Relaxed structures: F-43m CuBr(110) on I-42d CuGaSe2(101)

3 cells of CuBr(110) on 2 of CuGaSe2(101), with [001] along [010]; the film is strained by +3.8% and −0.5% in the plane and −1.4% along its normal. The learned potential PET-MAD placed the film on the substrate, for up to three pairs of terminations. DFT then relaxed up to 6 Å on each side of the interface, with the rest of the substrate held and the rest of the film rigid, and the same atoms of each slab alone.

The interface (36 Br, 56 Cu, 20 Ga and 40 Se atoms), relaxed in r2SCAN+rVV10:
152
Lattice="5.5943 0 0 0 12.3769 0 0 0 60.48" pbc="T T F"
Se 4.212 5.305 6.789
Se 1.415 11.493 6.789
Se 1.314 2.914 7.8
Se 4.111 9.103 7.8
Ga 2.404 0.838 7.977
Ga 5.201 7.027 7.977
Ga 2.785 4.657 8.574
Ga 5.582 10.845 8.574
Se 4.281 0.423 9.353
Se 1.484 6.612 9.353
Cu 0.112 2.336 9.794
Cu 2.91 8.524 9.794
Se 4.198 4.105 10.491
Se 1.401 10.294 10.491
Cu 5.562 5.978 11.106
Cu 2.765 12.167 11.106
Se 1.393 1.666 11.725
Se 4.191 7.855 11.725
Ga 2.797 3.527 12.366
Ga 0 9.715 12.366
Se 1.377 5.39 12.989
Se 4.174 11.579 12.989
Ga 0 1.065 13.613
Ga 2.797 7.253 13.613
Se 4.196 2.938 14.256
Se 1.399 9.126 14.256
Cu 0 4.791 14.861
Cu 2.797 10.98 14.861
Se 1.42 0.466 15.485
Se 4.217 6.654 15.485
Cu 2.797 2.329 16.108
Cu 0 8.518 16.108
Se 1.399 4.183 16.713
Se 4.196 10.371 16.713
Ga 2.797 6.055 17.356
Ga 0 12.244 17.356
Se 4.174 1.73 17.98
Se 1.377 7.919 17.98
Ga 0 3.593 18.603
Ga 2.797 9.782 18.603
Se 4.196 5.466 19.246
Se 1.399 11.655 19.246
Cu 2.797 1.131 19.851
Cu 0 7.32 19.851
Se 1.42 2.994 20.475
Se 4.217 9.183 20.475
Cu 2.797 4.858 21.099
Cu 0 11.046 21.099
Se 4.196 0.523 21.703
Se 1.399 6.711 21.703
Ga 0 2.396 22.346
Ga 2.797 8.584 22.346
Se 4.174 4.259 22.97
Se 1.377 10.447 22.97
Ga 0 6.122 23.594
Ga 2.797 12.31 23.594
Se 1.399 1.806 24.237
Se 4.196 7.995 24.237
Cu 2.797 3.66 24.841
Cu 0 9.848 24.841
Se 1.42 5.523 25.465
Se 4.217 11.711 25.465
Cu 0.043 1.168 26.117
Cu 2.787 7.371 26.053
Se 1.428 9.255 26.649
Se 4.241 3.033 26.665
Ga 2.791 11.148 27.334
Ga 0.011 4.915 27.357
Se 4.105 6.768 27.938
Se 1.403 0.603 28.02
Ga 5.542 8.653 28.433
Ga 2.889 2.467 28.594
Se 1.589 4.46 29.166
Se 4.198 10.51 29.207
Cu 2.776 6.611 29.908
Cu 0.141 12.239 29.929
Se 4.33 1.758 30.428
Se 0.842 7.929 30.473
Cu 2.686 9.32 30.52
Cu 0.481 3.222 30.751
Cu 4.497 7.474 31.703
Br 1.597 11.331 31.819
Cu 3.292 0.654 32.228
Br 2.745 6.012 32.388
Cu 4.22 3.139 32.451
Br 1.774 2.619 32.686
Cu 0.811 6.651 33.717
Cu 0.635 10.63 33.924
Br 4.912 8.564 34.007
Br 4.591 0.125 34.216
Br 4.955 4.489 34.342
Cu 0.111 2.191 34.457
Br 1.947 6.497 36.037
Cu 3.409 8.451 35.955
Br 1.927 10.47 36.004
Cu 3.221 4.438 36.081
Cu 3.115 0.177 36.213
Br 1.989 2.314 36.164
Br 4.743 0.247 38.03
Cu 0.479 2.308 38.027
Br 4.743 4.372 38.03
Cu 0.479 6.434 38.027
Br 4.743 8.498 38.03
Cu 0.479 10.559 38.027
Cu 3.277 0.245 39.988
Br 1.946 2.309 39.991
Cu 3.277 4.371 39.988
Br 1.946 6.435 39.991
Cu 3.277 8.496 39.988
Br 1.946 10.561 39.991
Cu 0.479 2.308 41.949
Cu 0.479 6.434 41.949
Cu 0.479 10.559 41.949
Br 4.743 0.247 41.952
Br 4.743 4.372 41.952
Br 4.743 8.498 41.952
Cu 3.277 0.245 43.91
Br 1.946 2.309 43.912
Cu 3.277 4.371 43.91
Br 1.946 6.435 43.912
Cu 3.277 8.496 43.91
Br 1.946 10.561 43.912
Br 4.743 0.247 45.873
Cu 0.479 2.308 45.87
Br 4.743 4.372 45.873
Cu 0.479 6.434 45.87
Br 4.743 8.498 45.873
Cu 0.479 10.559 45.87
Cu 3.277 0.245 47.831
Br 1.946 2.309 47.834
Cu 3.277 4.371 47.831
Br 1.946 6.435 47.834
Cu 3.277 8.496 47.831
Br 1.946 10.561 47.834
Br 4.909 0.246 49.647
Br 4.909 4.371 49.647
Br 4.909 8.497 49.647
Cu 0.57 2.249 50.074
Cu 0.57 6.375 50.074
Cu 0.57 10.501 50.074
Br 2.32 2.71 51.653
Br 2.32 6.835 51.653
Br 2.32 10.961 51.653
Cu 3.857 0.88 51.766
Cu 3.857 5.005 51.766
Cu 3.857 9.131 51.766
Cu 0.193 2.244 52.683
Cu 0.193 6.37 52.683
Cu 0.193 10.495 52.683
Br 5.067 0.211 53.71
Br 5.067 4.336 53.71
Br 5.067 8.462 53.71

The strained slab of F-43m CuBr(110) alone (36 Br and 36 Cu atoms), relaxed in r2SCAN+rVV10:
72
Lattice="5.5943 0 0 0 12.3769 0 0 0 35.84" pbc="T T F"
Br 2.285 2.287 7.145
Br 2.285 6.413 7.136
Br 2.289 10.537 7.134
Cu 3.024 0.194 8.148
Cu 3.004 4.328 8.159
Cu 2.994 8.449 8.172
Cu 1.092 2.946 9.098
Cu 1.077 7.054 9.083
Cu 1.109 11.198 9.091
Br 5.137 0.635 9.209
Br 5.128 4.762 9.207
Br 5.127 8.884 9.203
Cu 3.373 0.179 10.768
Cu 3.364 4.314 10.776
Cu 3.376 8.438 10.78
Br 2.123 2.302 11.215
Br 2.119 6.434 11.213
Br 2.121 10.555 11.215
Br 4.749 0.251 13.026
Cu 0.485 2.312 13.023
Br 4.749 4.377 13.026
Cu 0.485 6.438 13.023
Br 4.749 8.502 13.026
Cu 0.485 10.563 13.023
Cu 3.282 0.249 14.984
Br 1.952 2.314 14.987
Cu 3.282 4.375 14.984
Br 1.952 6.439 14.987
Cu 3.282 8.501 14.984
Br 1.952 10.565 14.987
Br 4.749 0.251 16.948
Cu 0.485 2.312 16.945
Br 4.749 4.377 16.948
Cu 0.485 6.438 16.945
Br 4.749 8.502 16.948
Cu 0.485 10.563 16.945
Cu 3.282 0.249 18.906
Br 1.952 2.314 18.909
Cu 3.282 4.375 18.906
Br 1.952 6.439 18.909
Cu 3.282 8.501 18.906
Br 1.952 10.565 18.909
Br 4.749 0.251 20.87
Cu 0.485 2.312 20.867
Br 4.749 4.377 20.87
Cu 0.485 6.438 20.867
Br 4.749 8.502 20.87
Cu 0.485 10.563 20.867
Cu 3.282 0.249 22.828
Br 1.952 2.314 22.831
Cu 3.282 4.375 22.828
Br 1.952 6.439 22.831
Cu 3.282 8.501 22.828
Br 1.952 10.565 22.831
Br 4.915 0.25 24.643
Br 4.915 4.376 24.643
Br 4.915 8.501 24.643
Cu 0.576 2.253 25.07
Cu 0.576 6.379 25.07
Cu 0.576 10.505 25.07
Br 2.325 2.714 26.65
Br 2.325 6.84 26.65
Br 2.325 10.965 26.65
Cu 3.863 0.884 26.763
Cu 3.863 5.01 26.763
Cu 3.863 9.135 26.763
Cu 0.199 2.248 27.68
Cu 0.199 6.374 27.68
Cu 0.199 10.499 27.68
Br 5.072 0.215 28.706
Br 5.072 4.341 28.706
Br 5.072 8.466 28.706

The interface (36 Br, 56 Cu, 20 Ga and 40 Se atoms), relaxed in r2SCAN+rVV10:
152
Lattice="5.5943 0 0 0 12.3769 0 0 0 61.44" pbc="T T F"
Se 3.815 1.667 6.878
Se 1.018 7.855 6.878
Cu 5.514 0.382 7.569
Cu 2.717 6.571 7.569
Cu 5.272 2.949 8.164
Cu 2.475 9.137 8.164
Se 4.3 5.226 8.461
Se 1.503 11.415 8.461
Ga 2.882 1.01 8.97
Ga 0.085 7.199 8.97
Se 1.42 2.841 9.715
Se 4.217 9.029 9.715
Ga 2.802 4.752 10.312
Ga 0.004 10.941 10.312
Se 4.192 0.419 10.95
Se 1.395 6.607 10.95
Cu 5.589 2.265 11.553
Cu 2.792 8.454 11.553
Se 4.217 4.126 12.177
Se 1.42 10.314 12.177
Cu 0 5.989 12.801
Cu 2.797 12.177 12.801
Se 1.399 1.654 13.405
Se 4.196 7.842 13.405
Ga 2.797 3.527 14.048
Ga 0 9.715 14.048
Se 1.377 5.39 14.672
Se 4.174 11.579 14.672
Ga 0 1.065 15.296
Ga 2.797 7.253 15.296
Se 4.196 2.938 15.939
Se 1.399 9.126 15.939
Cu 0 4.791 16.543
Cu 2.797 10.98 16.543
Se 1.42 0.466 17.167
Se 4.217 6.654 17.167
Cu 2.797 2.329 17.791
Cu 0 8.518 17.791
Se 1.399 4.183 18.395
Se 4.196 10.371 18.395
Ga 2.797 6.055 19.038
Ga 0 12.244 19.038
Se 4.174 1.73 19.662
Se 1.377 7.919 19.662
Ga 0 3.593 20.286
Ga 2.797 9.782 20.286
Se 4.196 5.466 20.929
Se 1.399 11.655 20.929
Cu 2.797 1.131 21.534
Cu 0 7.32 21.534
Se 1.42 2.994 22.157
Se 4.217 9.183 22.157
Cu 2.797 4.858 22.781
Cu 0 11.046 22.781
Se 4.196 0.523 23.386
Se 1.399 6.711 23.386
Ga 0 2.396 24.029
Ga 2.797 8.584 24.029
Se 4.174 4.259 24.652
Se 1.377 10.447 24.652
Ga 0 6.122 25.276
Ga 2.797 12.31 25.276
Se 1.41 1.808 25.924
Se 4.18 7.97 25.93
Cu 5.584 9.826 26.526
Cu 2.807 3.675 26.552
Se 4.217 11.721 27.107
Se 1.399 5.515 27.187
Cu 0.087 1.127 27.816
Cu 2.911 7.284 27.874
Se 4.285 3.023 28.332
Se 1.468 9.191 28.295
Ga 2.733 11.206 28.953
Ga 0.012 4.95 29.126
Ga 5.201 8.789 29.704
Se 1.268 0.522 29.805
Ga 2.517 2.506 29.815
Se 4.121 6.708 29.855
Se 4.138 10.577 30.733
Se 1.511 4.302 30.937
Br 4.554 1.256 32.706
Cu 0.379 3.358 32.791
Cu 4.961 11.296 33.066
Br 4.354 5.146 33.227
Br 5.116 8.921 33.387
Cu 0.351 6.478 34.229
Br 1.808 2.796 34.721
Br 1.833 11.415 34.828
Cu 3.876 0.368 34.889
Cu 2.423 5.059 35.002
Cu 3.895 10.209 35.068
Br 2.246 7.451 35.151
Cu 0.112 11.414 36.636
Cu 0.775 3.641 36.661
Cu 0.892 6.249 36.724
Br 4.448 5.049 36.9
Br 4.667 1.195 36.972
Br 4.737 9.252 37.099
Cu 3.045 1.039 38.844
Br 1.714 3.103 38.847
Cu 3.045 5.164 38.844
Br 1.714 7.229 38.847
Cu 3.045 9.29 38.844
Br 1.714 11.354 38.847
Br 4.511 1.04 40.808
Cu 0.248 3.102 40.805
Br 4.511 5.166 40.808
Cu 0.248 7.227 40.805
Br 4.511 9.292 40.808
Cu 0.248 11.353 40.805
Cu 3.045 1.039 42.766
Br 1.714 3.103 42.769
Cu 3.045 5.164 42.766
Br 1.714 7.229 42.769
Cu 3.045 9.29 42.766
Br 1.714 11.354 42.769
Br 4.511 1.04 44.729
Cu 0.248 3.102 44.727
Br 4.511 5.166 44.729
Cu 0.248 7.227 44.727
Br 4.511 9.292 44.729
Cu 0.248 11.353 44.727
Cu 3.045 1.039 46.688
Br 1.714 3.103 46.69
Cu 3.045 5.164 46.688
Br 1.714 7.229 46.69
Cu 3.045 9.29 46.688
Br 1.714 11.354 46.69
Cu 0.248 3.102 48.648
Cu 0.248 7.227 48.648
Cu 0.248 11.353 48.648
Br 4.511 1.04 48.651
Br 4.511 5.166 48.651
Br 4.511 9.292 48.651
Br 1.88 3.102 50.464
Br 1.88 7.228 50.464
Br 1.88 11.354 50.464
Cu 3.135 0.98 50.891
Cu 3.135 5.106 50.891
Cu 3.135 9.231 50.891
Br 4.885 1.441 52.47
Br 4.885 5.566 52.47
Br 4.885 9.692 52.47
Cu 0.828 3.736 52.583
Cu 0.828 7.862 52.583
Cu 0.828 11.988 52.583
Cu 2.758 0.975 53.5
Cu 2.758 5.1 53.5
Cu 2.758 9.226 53.5
Br 2.038 3.067 54.527
Br 2.038 7.193 54.527
Br 2.038 11.319 54.527
